Relaxed surfaces of NiIrSi (F-43m)

Miller indices refer to the conventional cell with roughly a = 5.5 Å. A slab's termination, or an adsorbate's site, needn't be the most stable one. Unless it was free, the lattice is the bulk crystal's, which may come from another functional.

A (111) slab (3 Ir, 3 Ni and 3 Si atoms), relaxed in r2SCAN with the first 5 atoms held:
9
Lattice="3.8485 0 0 -1.9242 3.3329 0 0 0 22.1757" pbc="T T F"
Ir 0 2.222 5.981
Si 1.924 1.111 6.676
Ni 0 0 7.497
Ir 1.924 1.111 9.052
Si 0 0 9.838
Ni 0 2.222 10.617
Ir 0 0 12.195
Si 0 2.222 12.985
Ni 1.924 1.111 13.585

A (111) slab with H added as an adsorbate (1 H, 9 Ir, 9 Ni and 9 Si atoms), relaxed in r2SCAN with the first 15 atoms held:
28
Lattice="0 6.6658 0 -5.7727 3.3329 0 0 0 22.1757" pbc="T T F"
Ni -1.924 1.111 6.088
Ni -3.848 4.444 6.088
Ni 0 4.444 6.088
Si -3.848 2.222 6.686
Si 0 2.222 6.686
Si -1.924 5.555 6.686
Ir 0 0 7.478
Ir -1.924 3.333 7.478
Ir -3.848 6.666 7.478
Ni -3.848 2.222 9.052
Ni 0 2.222 9.052
Ni -1.924 5.555 9.052
Si 0 0 9.838
Si -1.924 3.333 9.838
Si -3.848 6.666 9.838
Ir -3.84 4.449 10.614
Ir -0.009 4.449 10.614
Ir -1.924 7.767 10.614
Ni -5.761 3.339 12.178
Ni -1.924 3.32 12.178
Ni -3.86 6.672 12.178
Si -1.924 1.151 12.988
Si -3.884 4.424 12.988
Si -5.738 7.756 12.988
Ir -1.924 5.555 13.574
Ir -3.848 2.222 13.709
Ir 0 2.222 13.709
H -1.924 5.555 15.139

A (111) slab with H added as an adsorbate (1 H, 9 Ir, 9 Ni and 9 Si atoms), relaxed in r2SCAN with the first 15 atoms held:
28
Lattice="0 6.6658 0 -5.7727 3.3329 0 0 0 22.1757" pbc="T T F"
Ni -1.924 1.111 6.088
Ni -3.848 4.444 6.088
Ni 0 4.444 6.088
Si -3.848 2.222 6.686
Si 0 2.222 6.686
Si -1.924 5.555 6.686
Ir 0 0 7.478
Ir -1.924 3.333 7.478
Ir -3.848 6.666 7.478
Ni -3.848 2.222 9.052
Ni 0 2.222 9.052
Ni -1.924 5.555 9.052
Si 0 0 9.838
Si -1.924 3.333 9.838
Si -3.848 6.666 9.838
Ir -1.932 1.115 10.577
Ir -0.002 4.433 10.621
Ir -3.84 4.451 10.621
Ni -5.756 3.324 12.115
Ni -1.924 3.373 12.224
Ni -3.883 6.645 12.224
Si -2.027 1.17 12.896
Si -0.004 4.37 13.017
Si -3.786 4.484 13.017
Ir -0.058 2.036 13.733
Ir -3.916 2.261 13.701
Ir -1.792 5.698 13.733
H -0.873 0.504 14.553

A (111) slab with O added as an adsorbate (9 Ir, 9 Ni, 1 O and 9 Si atoms), relaxed in r2SCAN with the first 15 atoms held:
28
Lattice="0 6.6658 0 -5.7727 3.3329 0 0 0 22.1757" pbc="T T F"
Ir -3.848 2.222 5.981
Ir 0 2.222 5.981
Ir -1.924 5.555 5.981
Si -1.924 1.111 6.676
Si -3.848 4.444 6.676
Si 0 4.444 6.676
Ni 0 0 7.497
Ni -1.924 3.333 7.497
Ni -3.848 6.666 7.497
Ir -1.924 1.111 9.052
Ir -3.848 4.444 9.052
Ir 0 4.444 9.052
Si 0 0 9.838
Si -1.924 3.333 9.838
Si -3.848 6.666 9.838
Ni -3.829 2.211 10.631
Ni -5.771 5.561 10.611
Ni -1.929 5.551 10.611
Ir -5.762 3.327 12.127
Ir -1.902 3.37 12.227
Ir -3.869 6.628 12.227
Si -3.747 2.164 12.982
Si -0.02 2.244 12.992
Si -1.953 5.561 12.992
Ni -1.833 1.058 13.588
Ni -3.981 4.391 13.7
Ni -0.02 4.585 13.7
O -4.382 2.53 14.478

A (111) slab with O added as an adsorbate (9 Ir, 9 Ni, 1 O and 9 Si atoms), relaxed in r2SCAN with the first 15 atoms held:
28
Lattice="0 6.6658 0 -5.7727 3.3329 0 0 0 22.1757" pbc="T T F"
Ir -3.848 2.222 5.981
Ir 0 2.222 5.981
Ir -1.924 5.555 5.981
Si -1.924 1.111 6.676
Si -3.848 4.444 6.676
Si 0 4.444 6.676
Ni 0 0 7.497
Ni -1.924 3.333 7.497
Ni -3.848 6.666 7.497
Ir -1.924 1.111 9.052
Ir -3.848 4.444 9.052
Ir 0 4.444 9.052
Si 0 0 9.838
Si -1.924 3.333 9.838
Si -3.848 6.666 9.838
Ni -3.846 2.222 10.607
Ni -0.013 2.229 10.63
Ni -1.923 5.552 10.607
Ir -1.942 3.343 12.227
Ir -5.761 3.367 12.17
Ir -3.872 6.639 12.17
Si -1.912 5.562 12.96
Si -3.849 8.874 12.96
Si -0.054 2.253 13.084
Ni -1.993 7.719 13.608
Ni -5.757 7.865 13.608
Ni -3.844 4.441 13.699
O -5.26 5.259 14.601

A (111) slab with O added as an adsorbate (9 Ir, 9 Ni, 1 O and 9 Si atoms), relaxed in r2SCAN with the first 15 atoms held:
28
Lattice="0 6.6658 0 -5.7727 3.3329 0 0 0 22.1757" pbc="T T F"
Ir -3.848 2.222 5.981
Ir 0 2.222 5.981
Ir -1.924 5.555 5.981
Si -1.924 1.111 6.676
Si -3.848 4.444 6.676
Si 0 4.444 6.676
Ni 0 0 7.497
Ni -1.924 3.333 7.497
Ni -3.848 6.666 7.497
Ir -1.924 1.111 9.052
Ir -3.848 4.444 9.052
Ir 0 4.444 9.052
Si 0 0 9.838
Si -1.924 3.333 9.838
Si -3.848 6.666 9.838
Ni -3.848 2.222 10.612
Ni 0 2.222 10.609
Ni -1.924 5.555 10.612
Ir -1.968 3.358 12.195
Ir 0 6.615 12.195
Ir -3.804 6.691 12.195
Si 0 2.222 12.886
Si -3.848 2.222 13.032
Si -1.924 5.555 13.032
Ni -1.898 1.126 13.689
Ni 0 4.414 13.689
Ni -3.874 4.459 13.689
O 0 2.222 14.527

A (210) slab (14 Ir, 14 Ni and 14 Si atoms), relaxed in r2SCAN:
42
Lattice="5.4426 0 0 0 12.1699 0 0 0 22.839" pbc="T T F"
Si 4.02 1.796 7.828
Si 1.278 7.973 7.864
Ir 3.763 4.062 8.142
Ni 1.083 10.174 8.323
Ir 5.439 6.079 8.383
Ni 2.681 6.298 8.418
Ir 2.69 12.137 8.424
Ni 5.428 0.131 8.47
Si 1.473 4.268 8.743
Si 4.185 10.402 8.883
Ir 0.094 2.498 9.566
Ir 2.774 8.622 9.565
Ni 2.768 2.374 9.718
Ni 5.428 8.515 9.663
Si 4.112 6.703 10.197
Si 1.415 0.621 10.265
Ir 2.768 4.833 10.72
Ni 0.079 4.879 10.777
Ir 0.048 10.948 10.803
Ni 2.789 10.973 10.847
Si 4.189 3.042 11.419
Si 1.421 9.127 11.419
Ir 0.048 7.307 12.036
Ni 2.789 7.282 11.992
Ni 0.079 1.206 12.062
Ir 2.768 1.252 12.119
Si 1.415 5.464 12.574
Si 4.112 11.551 12.642
Ni 2.768 3.711 13.121
Ni 5.428 9.74 13.176
Ir 0.094 3.587 13.273
Ir 2.774 9.633 13.274
Si 4.185 7.853 13.956
Si 1.473 1.817 14.096
Ni 5.428 5.954 14.369
Ir 2.69 6.117 14.415
Ni 2.681 11.957 14.421
Ir 5.439 0.006 14.456
Ni 1.083 8.081 14.516
Ir 3.763 2.023 14.697
Si 4.02 4.289 15.011
Si 1.278 10.282 14.975

A (210) slab with H added as an adsorbate (1 H, 28 Ir, 28 Ni and 28 Si atoms), relaxed in r2SCAN with the first 44 atoms held:
85
Lattice="10.8851 0 0 0 12.1699 0 0 0 22.839" pbc="T T F"
Si 4.02 1.796 6.578
Si 9.462 1.796 6.578
Si 1.278 7.973 6.614
Si 6.721 7.973 6.614
Ir 3.763 4.062 6.892
Ir 9.205 4.062 6.892
Ir 5.439 6.079 7.133
Ir 10.882 6.079 7.133
Ni 1.083 10.174 7.073
Ni 6.526 10.174 7.073
Ni 5.428 0.131 7.22
Ni 10.871 0.131 7.22
Ni 2.681 6.298 7.168
Ni 8.123 6.298 7.168
Ir 2.69 12.137 7.174
Ir 8.133 12.137 7.174
Si 1.473 4.268 7.493
Si 6.915 4.268 7.493
Si 4.185 10.402 7.633
Si 9.627 10.402 7.633
Ir 0.094 2.498 8.316
Ir 5.536 2.498 8.316
Ir 2.774 8.622 8.315
Ir 8.217 8.622 8.315
Ni 5.428 8.515 8.413
Ni 10.871 8.515 8.413
Ni 2.768 2.374 8.468
Ni 8.211 2.374 8.468
Si 4.112 6.703 8.947
Si 9.555 6.703 8.947
Si 1.415 0.621 9.015
Si 6.858 0.621 9.015
Ir 2.768 4.833 9.47
Ir 8.211 4.833 9.47
Ni 0.079 4.879 9.527
Ni 5.521 4.879 9.527
Ir 0.048 10.948 9.553
Ir 5.491 10.948 9.553
Ni 2.789 10.973 9.597
Ni 8.232 10.973 9.597
Si 4.189 3.042 10.169
Si 9.632 3.042 10.169
Si 1.421 9.127 10.169
Si 6.864 9.127 10.169
Ni 2.787 7.28 10.744
Ni 8.231 7.282 10.737
Ni 0.078 1.207 10.811
Ni 5.523 1.206 10.81
Ir 0.051 7.3 10.779
Ir 5.484 7.311 10.79
Ir 8.215 1.248 10.867
Ir 2.769 1.252 10.868
Si 6.856 5.469 11.321
Si 1.421 5.474 11.352
Si 9.557 11.545 11.392
Si 4.115 11.555 11.392
Ni 2.781 3.717 11.876
Ni 8.209 3.71 11.87
Ni 5.426 9.739 11.927
Ni 10.88 9.733 11.926
Ir 0.094 3.597 12.016
Ir 5.541 3.584 12.023
Ir 2.775 9.641 12.017
Ir 8.219 9.627 12.023
Si 4.167 7.853 12.71
Si 9.643 7.85 12.701
Si 1.47 1.824 12.839
Si 6.924 1.815 12.84
Ni 5.405 5.944 13.101
Ir 8.143 6.12 13.149
Ir 0.002 0.006 13.2
Ir 5.45 0.006 13.202
Ni 10.881 5.955 13.195
Ir 2.713 6.093 13.226
Ni 2.679 11.959 13.167
Ni 8.129 11.955 13.17
Ni 1.088 8.095 13.286
Ni 6.517 8.07 13.26
Ir 3.766 2.015 13.441
Ir 9.215 2.023 13.443
Si 1.282 10.284 13.728
Si 6.726 10.274 13.722
Si 4.033 4.268 13.788
Si 9.463 4.289 13.758
H 1.343 6.6 14.209

A (210) slab with H added as an adsorbate (1 H, 28 Ir, 28 Ni and 28 Si atoms), relaxed in r2SCAN with the first 44 atoms held:
85
Lattice="10.8851 0 0 0 12.1699 0 0 0 22.839" pbc="T T F"
Si 4.02 1.796 6.578
Si 9.462 1.796 6.578
Si 1.278 7.973 6.614
Si 6.721 7.973 6.614
Ir 3.763 4.062 6.892
Ir 9.205 4.062 6.892
Ir 5.439 6.079 7.133
Ir 10.882 6.079 7.133
Ni 1.083 10.174 7.073
Ni 6.526 10.174 7.073
Ni 5.428 0.131 7.22
Ni 10.871 0.131 7.22
Ni 2.681 6.298 7.168
Ni 8.123 6.298 7.168
Ir 2.69 12.137 7.174
Ir 8.133 12.137 7.174
Si 1.473 4.268 7.493
Si 6.915 4.268 7.493
Si 4.185 10.402 7.633
Si 9.627 10.402 7.633
Ir 0.094 2.498 8.316
Ir 5.536 2.498 8.316
Ir 2.774 8.622 8.315
Ir 8.217 8.622 8.315
Ni 5.428 8.515 8.413
Ni 10.871 8.515 8.413
Ni 2.768 2.374 8.468
Ni 8.211 2.374 8.468
Si 4.112 6.703 8.947
Si 9.555 6.703 8.947
Si 1.415 0.621 9.015
Si 6.858 0.621 9.015
Ir 2.768 4.833 9.47
Ir 8.211 4.833 9.47
Ni 0.079 4.879 9.527
Ni 5.521 4.879 9.527
Ir 0.048 10.948 9.553
Ir 5.491 10.948 9.553
Ni 2.789 10.973 9.597
Ni 8.232 10.973 9.597
Si 4.189 3.042 10.169
Si 9.632 3.042 10.169
Si 1.421 9.127 10.169
Si 6.864 9.127 10.169
Ni 2.789 7.284 10.744
Ni 8.233 7.286 10.741
Ni 0.082 1.203 10.805
Ni 5.52 1.211 10.812
Ir 0.049 7.308 10.787
Ir 5.491 7.309 10.786
Ir 2.775 1.241 10.855
Ir 8.211 1.254 10.869
Si 1.415 5.463 11.325
Si 6.861 5.468 11.318
Si 4.117 11.553 11.397
Si 9.552 11.552 11.386
Ni 2.765 3.703 11.891
Ni 8.214 3.715 11.871
Ni 5.429 9.746 11.924
Ni 10.866 9.742 11.925
Ir 0.099 3.581 12.022
Ir 5.539 3.595 12.025
Ir 2.772 9.64 12.023
Ir 8.211 9.637 12.03
Si 4.184 7.862 12.706
Si 9.628 7.859 12.706
Si 1.485 1.797 12.816
Si 6.914 1.822 12.842
Ni 5.441 5.967 13.113
Ni 10.875 5.955 13.118
Ir 5.427 0.02 13.22
Ir 10.882 0.008 13.194
Ir 2.69 6.125 13.165
Ir 8.136 6.124 13.16
Ni 2.713 11.956 13.208
Ni 8.113 11.961 13.158
Ni 1.084 8.086 13.264
Ni 6.526 8.094 13.277
Ir 9.203 2.022 13.448
Ir 3.757 2.025 13.541
Si 4.04 4.315 13.74
Si 1.278 10.29 13.719
Si 6.705 10.3 13.728
Si 9.464 4.289 13.753
H 3.294 1.918 15.041

A (210) slab with H added as an adsorbate (1 H, 28 Ir, 28 Ni and 28 Si atoms), relaxed in r2SCAN with the first 44 atoms held:
85
Lattice="10.8851 0 0 0 12.1699 0 0 0 22.839" pbc="T T F"
Si 4.02 1.796 6.578
Si 9.462 1.796 6.578
Si 1.278 7.973 6.614
Si 6.721 7.973 6.614
Ir 3.763 4.062 6.892
Ir 9.205 4.062 6.892
Ir 5.439 6.079 7.133
Ir 10.882 6.079 7.133
Ni 1.083 10.174 7.073
Ni 6.526 10.174 7.073
Ni 5.428 0.131 7.22
Ni 10.871 0.131 7.22
Ni 2.681 6.298 7.168
Ni 8.123 6.298 7.168
Ir 2.69 12.137 7.174
Ir 8.133 12.137 7.174
Si 1.473 4.268 7.493
Si 6.915 4.268 7.493
Si 4.185 10.402 7.633
Si 9.627 10.402 7.633
Ir 0.094 2.498 8.316
Ir 5.536 2.498 8.316
Ir 2.774 8.622 8.315
Ir 8.217 8.622 8.315
Ni 5.428 8.515 8.413
Ni 10.871 8.515 8.413
Ni 2.768 2.374 8.468
Ni 8.211 2.374 8.468
Si 4.112 6.703 8.947
Si 9.555 6.703 8.947
Si 1.415 0.621 9.015
Si 6.858 0.621 9.015
Ir 2.768 4.833 9.47
Ir 8.211 4.833 9.47
Ni 0.079 4.879 9.527
Ni 5.521 4.879 9.527
Ir 0.048 10.948 9.553
Ir 5.491 10.948 9.553
Ni 2.789 10.973 9.597
Ni 8.232 10.973 9.597
Si 4.189 3.042 10.169
Si 9.632 3.042 10.169
Si 1.421 9.127 10.169
Si 6.864 9.127 10.169
Ni 2.788 7.283 10.742
Ni 8.233 7.281 10.741
Ni 0.081 1.208 10.806
Ni 5.52 1.199 10.821
Ir 0.049 7.307 10.786
Ir 5.49 7.308 10.785
Ir 2.777 1.241 10.862
Ir 8.204 1.254 10.874
Si 1.411 5.462 11.324
Si 6.861 5.47 11.322
Si 4.125 11.553 11.422
Si 9.559 11.559 11.386
Ni 2.767 3.712 11.866
Ni 8.208 3.709 11.87
Ni 5.443 9.737 11.93
Ni 10.873 9.743 11.923
Ir 0.091 3.581 12.025
Ir 5.541 3.595 12.012
Ir 2.778 9.641 12.02
Ir 8.23 9.626 12.018
Si 9.635 7.848 12.708
Si 4.184 7.859 12.701
Si 1.495 1.814 12.831
Si 6.882 1.799 12.851
Ni 10.874 5.947 13.12
Ni 5.429 5.957 13.116
Ni 8.107 11.942 13.149
Ir 0.009 0.015 13.19
Ir 2.689 6.125 13.16
Ir 8.141 6.112 13.162
Ni 1.083 8.084 13.265
Ni 6.541 8.068 13.26
Ni 2.707 11.947 13.253
Ir 5.458 12.12 13.282
Ir 3.786 2.038 13.432
Ir 9.182 2.008 13.443
Si 6.749 10.246 13.743
Si 1.28 10.285 13.719
Si 4.017 4.296 13.753
Si 9.461 4.274 13.759
H 4.083 0.471 14.349

A (210) slab with O added as an adsorbate (28 Ir, 28 Ni, 1 O and 28 Si atoms), relaxed in r2SCAN with the first 44 atoms held:
85
Lattice="10.8851 0 0 0 12.1699 0 0 0 22.839" pbc="T T F"
Si 4.02 1.796 6.578
Si 9.462 1.796 6.578
Si 1.278 7.973 6.614
Si 6.721 7.973 6.614
Ir 3.763 4.062 6.892
Ir 9.205 4.062 6.892
Ir 5.439 6.079 7.133
Ir 10.882 6.079 7.133
Ni 1.083 10.174 7.073
Ni 6.526 10.174 7.073
Ni 5.428 0.131 7.22
Ni 10.871 0.131 7.22
Ni 2.681 6.298 7.168
Ni 8.123 6.298 7.168
Ir 2.69 12.137 7.174
Ir 8.133 12.137 7.174
Si 1.473 4.268 7.493
Si 6.915 4.268 7.493
Si 4.185 10.402 7.633
Si 9.627 10.402 7.633
Ir 0.094 2.498 8.316
Ir 5.536 2.498 8.316
Ir 2.774 8.622 8.315
Ir 8.217 8.622 8.315
Ni 5.428 8.515 8.413
Ni 10.871 8.515 8.413
Ni 2.768 2.374 8.468
Ni 8.211 2.374 8.468
Si 4.112 6.703 8.947
Si 9.555 6.703 8.947
Si 1.415 0.621 9.015
Si 6.858 0.621 9.015
Ir 2.768 4.833 9.47
Ir 8.211 4.833 9.47
Ni 0.079 4.879 9.527
Ni 5.521 4.879 9.527
Ir 0.048 10.948 9.553
Ir 5.491 10.948 9.553
Ni 2.789 10.973 9.597
Ni 8.232 10.973 9.597
Si 4.189 3.042 10.169
Si 9.632 3.042 10.169
Si 1.421 9.127 10.169
Si 6.864 9.127 10.169
Ni 2.791 7.291 10.736
Ni 8.227 7.278 10.741
Ni 0.087 1.209 10.797
Ni 5.518 1.199 10.812
Ir 0.045 7.322 10.8
Ir 5.49 7.308 10.786
Ir 8.219 1.241 10.869
Ir 2.777 1.254 10.863
Si 1.406 5.469 11.307
Si 6.853 5.46 11.318
Si 4.088 11.518 11.394
Si 9.575 11.538 11.4
Ni 2.763 3.724 11.863
Ni 8.206 3.702 11.87
Ni 5.422 9.732 11.925
Ir 0.093 3.583 12.014
Ir 5.531 3.591 12.02
Ir 8.22 9.636 12.019
Ni 0.014 9.734 11.981
Ir 2.733 9.63 12.065
Si 9.586 7.84 12.7
Si 4.178 7.873 12.7
Si 1.495 1.843 12.836
Si 6.904 1.809 12.833
Ni 10.844 5.934 13.081
Ni 5.406 5.968 13.104
Ir 10.882 0.058 13.205
Ir 8.108 6.099 13.167
Ir 2.651 6.151 13.152
Ni 2.692 11.992 13.17
Ni 8.125 11.955 13.167
Ir 5.432 12.169 13.192
Ni 6.533 8.081 13.268
Ir 3.777 2.042 13.45
Ir 9.193 2.022 13.456
Ni 0.934 8.043 13.488
Si 3.989 4.322 13.741
Si 6.72 10.284 13.716
Si 9.463 4.283 13.76
Si 1.308 10.388 13.854
O 1.118 9.21 14.924

A (210) slab with O added as an adsorbate (28 Ir, 28 Ni, 1 O and 28 Si atoms), relaxed in r2SCAN with the first 44 atoms held:
85
Lattice="10.8851 0 0 0 12.1699 0 0 0 22.839" pbc="T T F"
Si 4.02 1.796 6.578
Si 9.462 1.796 6.578
Si 1.278 7.973 6.614
Si 6.721 7.973 6.614
Ir 3.763 4.062 6.892
Ir 9.205 4.062 6.892
Ir 5.439 6.079 7.133
Ir 10.882 6.079 7.133
Ni 1.083 10.174 7.073
Ni 6.526 10.174 7.073
Ni 5.428 0.131 7.22
Ni 10.871 0.131 7.22
Ni 2.681 6.298 7.168
Ni 8.123 6.298 7.168
Ir 2.69 12.137 7.174
Ir 8.133 12.137 7.174
Si 1.473 4.268 7.493
Si 6.915 4.268 7.493
Si 4.185 10.402 7.633
Si 9.627 10.402 7.633
Ir 0.094 2.498 8.316
Ir 5.536 2.498 8.316
Ir 2.774 8.622 8.315
Ir 8.217 8.622 8.315
Ni 5.428 8.515 8.413
Ni 10.871 8.515 8.413
Ni 2.768 2.374 8.468
Ni 8.211 2.374 8.468
Si 4.112 6.703 8.947
Si 9.555 6.703 8.947
Si 1.415 0.621 9.015
Si 6.858 0.621 9.015
Ir 2.768 4.833 9.47
Ir 8.211 4.833 9.47
Ni 0.079 4.879 9.527
Ni 5.521 4.879 9.527
Ir 0.048 10.948 9.553
Ir 5.491 10.948 9.553
Ni 2.789 10.973 9.597
Ni 8.232 10.973 9.597
Si 4.189 3.042 10.169
Si 9.632 3.042 10.169
Si 1.421 9.127 10.169
Si 6.864 9.127 10.169
Ni 2.788 7.276 10.745
Ni 8.239 7.285 10.73
Ni 0.082 1.221 10.804
Ni 5.517 1.198 10.81
Ir 0.056 7.31 10.779
Ir 5.497 7.299 10.789
Ir 2.772 1.251 10.865
Ir 8.211 1.26 10.872
Si 1.393 5.435 11.323
Si 6.874 5.447 11.328
Si 4.111 11.549 11.391
Si 9.546 11.557 11.373
Ni 2.758 3.706 11.868
Ni 8.235 3.698 11.939
Ni 5.425 9.734 11.923
Ni 10.865 9.759 11.916
Ir 5.539 3.584 12.015
Ir 2.771 9.645 12.022
Ir 8.213 9.628 12.019
Ir 0.054 3.585 12.086
Si 4.172 7.851 12.7
Si 9.65 7.88 12.697
Si 1.486 1.845 12.834
Si 6.876 1.785 12.818
Ni 0.023 6.003 13.118
Ni 5.432 5.952 13.115
Ni 8.122 11.943 13.15
Ir 10.842 0.062 13.19
Ir 2.682 6.113 13.155
Ir 8.125 6.176 13.153
Ni 2.646 11.976 13.155
Ir 5.421 12.15 13.215
Ni 1.097 8.114 13.265
Ni 6.502 8.087 13.287
Ir 3.779 2.019 13.44
Ir 9.102 1.987 13.574
Si 4.019 4.289 13.743
Si 1.247 10.322 13.706
Si 6.725 10.274 13.725
Si 9.512 4.439 13.845
O 9.3 3.334 15.032
